Relaxed structures: Na5CuO2Te

One point defect at a time was put into Na5CuO2Te: Na vacancy (14-fold site); Cu interstitial. The perfect cell has 36 atoms. Its lattice was held, and the atoms relaxed.

Na5CuO2Te (P4/mmm), relaxed in r2SCAN+D4:
{"group": "P4/mmm", "cell": {"a": 4.685, "c": 8.301}, "sites": [["Cu", "1b", 0, 0, 0.5], ["Na", "1a", 0, 0, 0], ["Na", "4i", 0, 0.5, 0.2581], ["O", "2g", 0, 0, 0.2854], ["Te", "1c", 0.5, 0.5, 0]]}

A neutral Na vacancy (14-fold site) in Na5CuO2Te (P4/mmm), 36-atom cell, spin-polarized, relaxed in r2SCAN:
{"group": "I4/mmm", "cell": {"a": 9.397, "c": 16.644}, "sites": [["Cu", "4d", 0, 0.5, 0.25], ["Cu", "4e", 0, 0, 0.2561], ["Na", "2b", 0, 0, 0.5], ["Na", "4c", 0, 0.5, 0], ["Na", "16n", 0, 0.2411, 0.1209], ["Na", "16n", 0, 0.2516, 0.3715], ["O", "4e", 0, 0, 0.1515], ["O", "4e", 0, 0, 0.3618], ["O", "8g", 0, 0.5, 0.1431], ["Te", "8h", 0.2458, 0.2458, 0.5]]}

A neutral Na vacancy (14-fold site) in Na5CuO2Te (P4/mmm), 36-atom cell, spin-polarized, relaxed in PBEsol:
{"group": "I4/mmm", "cell": {"a": 9.391, "c": 16.636}, "sites": [["Cu", "4d", 0, 0.5, 0.25], ["Cu", "4e", 0, 0, 0.2558], ["Na", "2b", 0, 0, 0.5], ["Na", "4c", 0, 0.5, 0], ["Na", "16n", 0, 0.241, 0.1212], ["Na", "16n", 0, 0.2514, 0.3707], ["O", "4e", 0, 0, 0.151], ["O", "4e", 0, 0, 0.3617], ["O", "8g", 0, 0.5, 0.1432], ["Te", "8h", 0.2454, 0.2454, 0.5]]}

A neutral Na vacancy (14-fold site) in Na5CuO2Te (P4/mmm), 36-atom cell, spin-polarized, relaxed in r2SCAN+D4:
{"group": "I4/mmm", "cell": {"a": 9.37, "c": 16.602}, "sites": [["Cu", "4d", 0, 0.5, 0.25], ["Cu", "4e", 0, 0, 0.2559], ["Na", "2b", 0, 0, 0.5], ["Na", "4c", 0, 0.5, 0], ["Na", "16n", 0, 0.2412, 0.1209], ["Na", "16n", 0, 0.2516, 0.3713], ["O", "4e", 0, 0, 0.1511], ["O", "4e", 0, 0, 0.3618], ["O", "8g", 0, 0.5, 0.143], ["Te", "8h", 0.2458, 0.2458, 0.5]]}

A neutral Cu interstitial in Na5CuO2Te (P4/mmm), 36-atom cell, spin-polarized, relaxed in r2SCAN:
{"group": "I4/mmm", "cell": {"a": 9.397, "c": 16.644}, "sites": [["Cu", "2b", 0, 0, 0.5], ["Cu", "8h", 0.2396, 0.2396, 0.5], ["Na", "8f", 0.25, 0.25, 0.25], ["Na", "16n", 0, 0.2469, 0.3776], ["Na", "16n", 0, 0.2522, 0.1201], ["O", "16m", 0.249, 0.249, 0.3928], ["Te", "4d", 0, 0.5, 0.25], ["Te", "4e", 0, 0, 0.2462]]}

A neutral Cu interstitial in Na5CuO2Te (P4/mmm), 36-atom cell, spin-polarized, relaxed in PBEsol:
{"group": "I4/mmm", "cell": {"a": 9.391, "c": 16.636}, "sites": [["Cu", "2b", 0, 0, 0.5], ["Cu", "8h", 0.239, 0.239, 0.5], ["Na", "8f", 0.25, 0.25, 0.25], ["Na", "16n", 0, 0.2466, 0.3781], ["Na", "16n", 0, 0.2524, 0.1198], ["O", "16m", 0.2492, 0.2492, 0.3929], ["Te", "4d", 0, 0.5, 0.25], ["Te", "4e", 0, 0, 0.2464]]}

A neutral Cu interstitial in Na5CuO2Te (P4/mmm), 36-atom cell, spin-polarized, relaxed in r2SCAN+D4:
{"group": "I4/mmm", "cell": {"a": 9.37, "c": 16.602}, "sites": [["Cu", "2b", 0, 0, 0.5], ["Cu", "8h", 0.2394, 0.2394, 0.5], ["Na", "8f", 0.25, 0.25, 0.25], ["Na", "16n", 0, 0.2469, 0.3775], ["Na", "16n", 0, 0.2522, 0.12], ["O", "16m", 0.249, 0.249, 0.3926], ["Te", "4d", 0, 0.5, 0.25], ["Te", "4e", 0, 0, 0.2461]]}
